Relaxed surfaces of RbLi2Bi3Te3S3 (C2/m)

Miller indices refer to the conventional cell with roughly a = 7.3 Å, b = 12.7 Å, c = 15.7 Å, beta = 97.9°. A slab's termination, or an adsorbate's site, needn't be the most stable one. Unless it was free, the lattice is the bulk crystal's, which may come from another functional.

A (001) slab (6 Bi, 4 Li, 2 Rb, 6 S and 6 Te atoms), relaxed in r2SCAN+rVV10:
24
Lattice="7.3609 0 0 3.6804 6.3906 0 0 0 29.9201" pbc="T T F"
Li 3.898 2.12 8.124
Li 7.579 4.27 8.124
S 4.872 0 8.846
S 1.553 2.33 8.846
S 5.233 4.061 8.846
Bi 2.596 0 10.457
Bi 6.393 2.098 10.462
Bi 2.713 4.293 10.462
Te 3.905 2.111 12.225
Te 7.585 4.279 12.225
Te 0.172 0 12.48
Rb 1.518 2.209 14.96
Rb 5.199 4.182 14.96
Te 2.864 0 17.44
Te 6.493 2.111 17.695
Te 2.812 4.279 17.695
Bi 0.441 0 19.463
Bi 4.004 2.098 19.458
Bi 7.685 4.293 19.458
S 5.525 0 21.075
S 1.484 2.33 21.074
S 5.165 4.061 21.074
Li 6.499 2.12 21.796
Li 2.819 4.27 21.796

A (133) slab (24 Bi, 16 Li, 8 Rb, 24 S and 24 Te atoms), relaxed in r2SCAN+rVV10:
96
Lattice="12.7574 0 0 -4.5313 19.6808 0 0 0 27.5733" pbc="T T F"
Rb -2.641 17.943 7.572
Te 8.455 0.72 8.348
Te 4.144 0.927 8.374
Te -0.068 0.974 8.416
Bi 2.07 3.214 8.98
S 8.446 5.017 9.03
Li 6.308 6.15 8.971
Bi 6.463 2.928 9.069
Li 10.604 6.298 9.13
Bi 10.552 3.052 9.154
S -0.271 4.885 9.169
S 4.346 4.847 9.287
Te 1.873 12.24 10.136
Te -2.379 12.221 10.189
Te 6.161 12.311 10.199
Rb 4.1 15.156 10.304
Bi 3.985 10.238 10.434
S 1.956 8.064 10.506
Bi -0.253 10.132 10.524
Bi 8.258 10.175 10.536
S 6.194 7.909 10.563
S 10.282 8.107 10.579
Li 3.943 6.711 10.662
Rb -0.291 15.007 10.726
Li 8.32 6.512 10.893
Te -2.462 17.864 11.123
Te 1.809 17.933 11.124
Te 6.15 17.968 11.107
Bi 4.245 0.349 11.31
Bi 8.503 0.343 11.286
Bi 0.007 0.428 11.403
Li -0.08 4.208 11.419
S 2.049 2.735 11.532
S 6.258 2.424 11.62
Li 4.328 3.995 11.566
S 10.721 2.511 11.765
Bi 1.844 7.745 13.083
S 3.912 5.799 13.171
Bi 6.109 7.693 13.236
Li 10.369 4.414 13.311
S -0.211 5.705 13.292
S 8.441 5.872 13.256
Bi 10.441 7.802 13.28
Te 4.03 9.957 13.361
Li 1.892 4.294 13.529
Te 8.238 9.95 13.487
Te -0.138 10.12 13.451
Rb -2.378 12.836 13.811
Rb 6.12 12.873 13.762
Li 6.382 1.734 14.044
Te 3.88 15.589 14.122
Te 8.262 15.758 14.086
Te -0.287 15.751 14.212
S 12.59 0.156 14.318
S 8.485 0.323 14.281
Li 10.663 1.614 14.262
Bi 6.059 17.907 14.293
Bi -2.366 18.015 14.337
S 4.362 0.229 14.402
Bi 1.898 17.963 14.49
S 10.31 3.517 15.809
Li 3.946 2.032 16.007
S 6.225 3.293 16.041
S 2.016 3.604 15.953
Li 8.354 1.82 16.154
Bi 8.267 5.6 16.17
Bi -0.229 5.685 16.287
Bi 4.029 5.679 16.264
Te 1.933 7.775 16.449
Te 10.35 7.74 16.466
Te 6.205 7.844 16.45
Li 8.18 19.196 16.68
Rb 4.034 10.702 16.847
Li -0.201 18.998 16.911
Bi 8.242 15.534 17.037
Bi 3.995 15.577 17.049
S 6.218 17.602 16.995
S -2.451 17.8 17.01
Bi -0.243 15.471 17.139
S 1.787 17.645 17.068
Rb -0.357 10.552 17.269
Te -2.418 13.398 17.374
Te 1.869 13.468 17.438
Te 6.121 13.488 17.384
S 3.928 1.181 18.286
S 8.545 1.143 18.404
Bi 10.48 2.976 18.42
Li 5.896 19.411 18.443
S -0.172 1.011 18.543
Bi 1.811 3.1 18.504
Bi 6.204 2.814 18.593
Li -2.566 19.559 18.602
Te 4.13 5.101 19.2
Te 8.342 5.054 19.158
Te -0.181 5.308 19.225
Rb 6.383 7.765 20.001

A (20-3) slab (24 Bi, 16 Li, 8 Rb, 24 S and 24 Te atoms), relaxed in r2SCAN+rVV10 with the first 48 atoms held:
96
Lattice="12.7813 0 0 6.3906 17.8513 0 0 0 27.0427" pbc="T T F"
Li 4.38 8.529 11.143
Li 8.401 8.529 11.143
S 6.391 7.187 11.544
Te 8.515 14.869 11.666
Te 17.048 14.869 11.666
S 10.491 7.112 11.785
S 15.071 7.112 11.785
Bi 10.7 12.72 11.802
Bi 14.863 12.72 11.802
Te 12.781 14.995 11.82
Rb 4.211 0 11.925
Rb 8.57 0 11.925
Bi 6.391 12.714 11.876
Te 6.391 2.857 12.03
Bi 4.309 5.131 12.048
Bi 8.472 5.131 12.048
Bi 12.781 5.137 11.974
S 4.101 10.739 12.064
S 8.681 10.739 12.064
Te 2.124 2.982 12.184
Te 10.657 2.982 12.184
S 12.781 10.664 12.306
Li 10.771 9.322 12.707
Li 14.792 9.322 12.707
Li 10.771 6.698 14.336
Li 14.792 6.698 14.336
S 12.781 5.357 14.737
Te 10.657 13.039 14.859
Te 14.905 13.039 14.859
S 4.101 5.281 14.978
S 8.681 5.281 14.978
Bi 4.309 10.89 14.995
Bi 8.472 10.89 14.995
Te 6.391 13.164 15.013
Bi 12.781 10.883 15.069
Rb 8.57 16.021 15.118
Rb 16.992 16.021 15.118
Te 12.781 1.026 15.223
Bi 2.082 3.3 15.241
Bi 6.391 3.307 15.167
Bi 10.7 3.3 15.241
S 10.491 8.909 15.257
S 15.071 8.909 15.257
Te 4.267 1.151 15.377
Te 8.515 1.151 15.377
S 6.391 8.833 15.499
Li 4.38 7.492 15.9
Li 8.401 7.492 15.9
Te 10.688 16.746 8.396
Te 14.872 16.747 8.397
Rb 2.309 1.934 8.479
Rb 10.473 1.935 8.477
Te 6.389 16.897 8.515
S 12.782 8.857 8.64
Li 10.922 10.318 8.586
Li 14.642 10.318 8.585
Bi 8.502 14.765 8.736
Bi 17.059 14.766 8.736
S 3.972 8.946 8.788
S 8.808 8.946 8.788
Te 12.782 4.674 8.867
Bi 6.391 7.067 8.937
Bi 12.78 14.675 8.879
Te 4.324 4.881 8.984
Te 8.458 4.882 8.984
Bi 10.71 7.071 9.093
Bi 14.852 7.07 9.093
S 10.514 12.607 9.072
S 15.05 12.608 9.072
S 6.39 12.533 9.198
Li 4.385 11.211 9.489
Li 8.396 11.211 9.489
Li 4.385 4.81 17.554
Li 8.396 4.81 17.554
S 6.391 3.488 17.845
Bi 14.852 8.949 17.949
Bi 10.71 8.95 17.949
S 2.267 3.414 17.97
S 10.513 3.413 17.971
Bi 6.39 8.954 18.105
Te 4.324 11.138 18.059
Te 8.457 11.139 18.059
Bi 12.782 1.345 18.164
Te 12.781 11.347 18.176
Bi 4.28 1.255 18.307
Bi 8.504 1.255 18.307
S 3.973 7.074 18.255
S 8.809 7.075 18.255
S 12.781 7.164 18.402
Li 10.921 5.703 18.458
Li 14.641 5.703 18.457
Te 12.783 16.975 18.528
Rb 10.472 14.087 18.564
Rb 15.09 14.086 18.566
Te 8.484 17.126 18.647
Te 17.081 17.125 18.646

A (132) slab (24 Bi, 16 Li, 8 Rb, 24 S and 24 Te atoms), relaxed in r2SCAN+rVV10 with the first 46 atoms held:
96
Lattice="12.7574 0 0 1.8554 17.6455 0 0 0 27.6878" pbc="T T F"
Li 12.564 17.265 11.368
S 10.331 16.001 11.783
Te 1.928 5.841 11.994
Te 10.427 5.846 11.984
Te 6.24 6.023 12.046
S 1.693 15.828 11.986
S 6.239 15.869 12.025
Bi 4.078 3.712 12.209
Bi 8.248 3.688 12.187
Rb 3.997 8.829 12.188
Bi 12.47 13.905 12.242
Bi 3.999 13.969 12.191
Bi 12.549 3.648 12.261
Rb 12.551 8.788 12.263
Bi 8.3 13.929 12.265
S 10.309 1.748 12.426
Te 10.308 11.594 12.405
S 2.098 1.789 12.465
Te 1.862 11.776 12.458
Te 6.121 11.771 12.467
S 6.217 1.616 12.669
Li 3.984 0.352 13.084
Li 8.356 0.253 13.265
Li 1.821 15.596 14.422
Li 6.193 15.497 14.604
S 3.961 14.234 15.019
Te 4.057 4.079 15.22
Te 8.315 4.074 15.23
S 8.079 14.061 15.223
Te 12.626 4.256 15.283
S 12.625 14.101 15.261
Bi 1.877 1.921 15.423
Bi 10.465 1.944 15.446
Rb 10.383 7.062 15.424
Bi 10.385 12.202 15.427
Bi 6.178 1.881 15.497
Rb 6.18 7.021 15.5
Bi 6.099 12.138 15.478
Bi 1.929 12.161 15.501
Te 3.937 9.826 15.641
S 8.485 0.022 15.701
Te 8.249 10.009 15.694
Te 12.507 10.003 15.704
S 5.794 17.626 15.663
S 14.459 17.494 15.905
Li 12.226 16.23 16.32
Li 12.719 1.254 8.408
Li 4.331 1.428 8.606
Te 8.264 7.677 8.584
Te 4.046 7.667 8.663
S 2.115 0.094 8.766
Te 12.563 7.779 8.769
Rb 6.049 10.64 8.832
Rb 10.497 10.639 8.784
S 7.996 17.588 8.91
S 12.592 17.632 8.994
Bi 6.162 5.597 9.147
Bi 10.334 5.65 9.06
Bi 1.887 5.682 9.063
Bi 10.404 15.893 9.146
Te 3.893 13.449 9.165
Te 8.241 13.597 9.218
Te 12.461 13.638 9.217
Bi 1.974 15.781 9.332
Bi 6.077 15.83 9.31
S 12.583 3.352 9.512
S 3.944 3.569 9.463
S 8.397 3.608 9.466
Li 10.333 2.203 9.842
Li 1.965 2.149 10.047
Li 8.202 17.433 11.229
Li 3.83 16.062 16.458
Li 8.212 13.701 17.641
Li 12.601 13.646 17.845
S 1.78 12.241 18.222
S 6.233 12.28 18.225
S 10.352 12.497 18.176
Bi 4.1 0.02 18.377
Bi 8.203 0.069 18.356
Te 10.474 2.212 18.47
Te 1.936 2.253 18.47
Te 6.284 2.4 18.523
Bi 4.015 10.253 18.541
Bi 14.386 17.602 18.542
Bi 8.291 10.167 18.625
Bi 12.6 10.2 18.627
S 12.198 15.864 18.694
S 4.036 15.907 18.778
Rb 4.128 5.209 18.856
Rb 12.438 5.211 18.904
Te 10.371 8.071 18.918
S 8.062 15.755 18.922
Te 6.131 8.183 19.025
Te 1.913 8.173 19.104
Li 5.846 14.421 19.082
Li 10.215 14.595 19.279

A (133) slab (24 Bi, 16 Li, 8 Rb, 24 S and 24 Te atoms), relaxed in r2SCAN+rVV10 with the first 42 atoms held:
96
Lattice="12.7574 0 0 -4.5313 19.6808 0 0 0 26.5307" pbc="T T F"
Bi 6.162 3.207 11.001
Bi 10.449 3.279 10.96
S -0.17 1.136 11.069
Te 4.041 5.421 11.089
Te 8.299 5.415 11.098
Te -0.147 5.586 11.18
Li 5.823 19.502 11.271
Li -2.562 19.375 11.433
Rb 6.164 8.277 11.848
Rb 10.367 8.33 11.781
Li 1.805 16.913 12.196
Te 3.922 11.021 12.45
Li 6.177 16.786 12.359
Te -0.266 11.186 12.54
Te 8.233 11.192 12.532
Bi -2.388 13.399 12.629
S 3.945 15.471 12.56
Bi 1.913 13.348 12.695
Bi 6.083 13.328 12.669
S 8.063 15.267 12.733
S -0.148 15.301 12.778
Bi 8.248 0.984 13.836
S -2.433 18.745 13.798
S 5.778 18.712 13.753
Bi -0.208 0.932 13.902
Bi 4.078 1.003 13.862
Te 1.928 3.139 13.999
Te 10.427 3.146 13.991
S 1.685 18.541 13.97
Te 6.24 3.31 14.081
Li -0.547 17.227 14.172
Li 3.825 17.099 14.335
Rb -0.206 6.002 14.75
Rb 3.997 6.054 14.682
Li 8.192 14.638 15.097
Li -0.193 14.51 15.26
Te 10.308 8.746 15.351
Te 1.862 8.917 15.433
Te 6.121 8.91 15.441
Bi 3.999 11.124 15.53
S -2.426 13.196 15.462
Bi -0.288 11.053 15.57
Te 1.884 7.749 8.015
Te 10.418 7.705 8.079
S 2.034 3.497 8.166
S 10.265 3.516 8.24
Bi -0.228 5.631 8.247
Bi 8.351 5.555 8.177
Bi 4.086 5.808 8.18
Te 6.226 7.844 8.218
S 6.251 3.295 8.29
Li 4.081 2.337 8.47
Li 8.316 2.1 8.592
Rb 4.11 10.638 8.729
Rb -0.339 10.631 8.782
Te -2.48 13.38 9.54
Te 1.859 13.525 9.58
Te 6.059 13.548 9.641
Li 8.177 18.925 9.554
S -2.468 17.669 9.807
Li -0.302 18.848 9.799
Bi 4.007 15.776 9.94
S 1.612 17.517 9.98
Bi -0.289 15.626 10.089
Bi 8.337 15.63 10.109
S 6.224 17.539 10.079
Bi 1.869 3.222 10.749
S 3.92 1.263 10.837
S 8.453 1.285 10.988
S 1.708 13.046 15.542
S 6.242 13.068 15.693
Bi 8.292 11.11 15.781
Bi -2.707 18.382 16.422
Bi 5.918 18.386 16.441
S -0.594 16.474 16.452
S 4.018 16.495 16.55
Bi 1.623 18.236 16.591
Li 5.932 15.164 16.731
S 8.098 16.343 16.723
Te 4.102 0.783 16.89
Te 8.302 0.807 16.95
Te -0.116 0.951 16.99
Li -2.547 15.087 16.977
Rb 10.501 3.7 17.749
Rb 6.051 3.693 17.802
Li 1.845 12.231 17.938
Li 6.08 11.995 18.061
S 3.91 11.036 18.241
Te 3.936 6.488 18.313
Bi 10.389 8.7 18.284
S -0.104 10.815 18.29
Bi 6.075 8.524 18.351
Bi 1.81 8.776 18.354
S 8.127 10.834 18.365
Te -0.257 6.627 18.452
Te 8.277 6.583 18.516

A (001) slab (12 Bi, 8 Li, 4 Rb, 12 S and 12 Te atoms), relaxed in r2SCAN+rVV10 with the first 28 atoms held:
48
Lattice="7.3609 0 0 3.6804 6.3906 0 0 0 46.8729" pbc="T T F"
Li 1.24 2.011 14.96
Li 4.921 4.38 14.96
Li 3.958 2.011 16.426
Li 7.639 4.38 16.426
S 1.54 2.29 17.336
S 5.221 4.101 17.336
S 4.974 0 17.391
Bi 6.434 2.082 18.924
Bi 2.753 4.309 18.924
Bi 2.686 0 18.955
Te 3.94 2.124 20.721
Te 7.621 4.267 20.721
Te 0.188 0 20.906
Rb 1.518 2.18 23.436
Rb 5.199 4.211 23.436
Te 2.848 0 25.967
Te 6.457 2.124 26.152
Te 2.777 4.267 26.152
Bi 0.351 0 27.917
Bi 3.964 2.082 27.949
Bi 7.644 4.309 27.949
S 5.424 0 29.482
S 1.496 2.29 29.537
S 5.177 4.101 29.537
Li 6.439 2.011 30.446
Li 2.759 4.38 30.446
Li 1.796 2.011 31.913
Li 5.477 4.38 31.913
Rb 7.358 4.168 8.286
Te 5.007 0.055 10.46
Te 1.311 2.107 10.675
Te 4.903 4.258 10.671
Bi 6.152 2.09 12.445
Bi 6.197 6.364 12.433
Bi 9.792 4.327 12.466
S 0.231 0.004 13.992
S 3.656 2.312 14.047
S 7.341 4.106 14.051
S 6.737 2.285 32.822
S 3.061 4.078 32.826
S 6.487 6.386 32.881
Bi 0.52 0.027 34.44
Bi 4.286 2.064 34.407
Bi 7.926 4.301 34.428
Te 1.814 2.133 36.201
Te 5.406 4.284 36.198
Te 9.071 6.336 36.413
Rb 6.72 2.223 38.586
